Relaxed structures from a DFT study of gaseous SrMe2; name: dimethylstrontium

They can include metastable forms and fragments. An ion may have rearranged or come apart. Learned potentials proposed many of the starting structures.

The neutral form of SrMe2 (2 C, 6 H and 1 Sr atoms, singlet), relaxed in ωB97X-D3(BJ):
9
pbc="F F F"
Sr 1.059 0.424 0.567
C 0.965 0.284 -1.961
H 0.014 0.696 -2.332
H 1.755 0.799 -2.527
H 0.983 -0.76 -2.31
C -0.929 -0.264 1.98
H -0.89 -1.32 2.288
H -1.854 -0.166 1.39
H -1.103 0.306 2.905

The cation of SrMe2 (2 C, 6 H and 1 Sr atoms, charge +1, doublet), relaxed in ωB97X-D3(BJ):
9
pbc="F F F"
Sr 0.97 1.451 0.017
C -1.383 1.112 -0.36
H -1.881 0.641 0.498
H -1.932 2.042 -0.554
H -1.58 0.459 -1.221
C 1.454 -1.337 0.397
H 2.133 -1.559 -0.42
H 0.383 -1.432 0.232
H 1.836 -1.376 1.412

The anion of SrMe2 (2 C, 6 H and 1 Sr atoms, charge -1, doublet), relaxed in ωB97X-D3(BJ):
9
pbc="F F F"
Sr 1.126 0.64 0.633
C 0.941 0.267 -1.932
H 0.039 0.735 -2.36
H 1.793 0.66 -2.512
H 0.868 -0.804 -2.189
C -0.936 -0.257 1.935
H -0.875 -1.345 2.114
H -1.878 -0.098 1.384
H -1.079 0.203 2.927
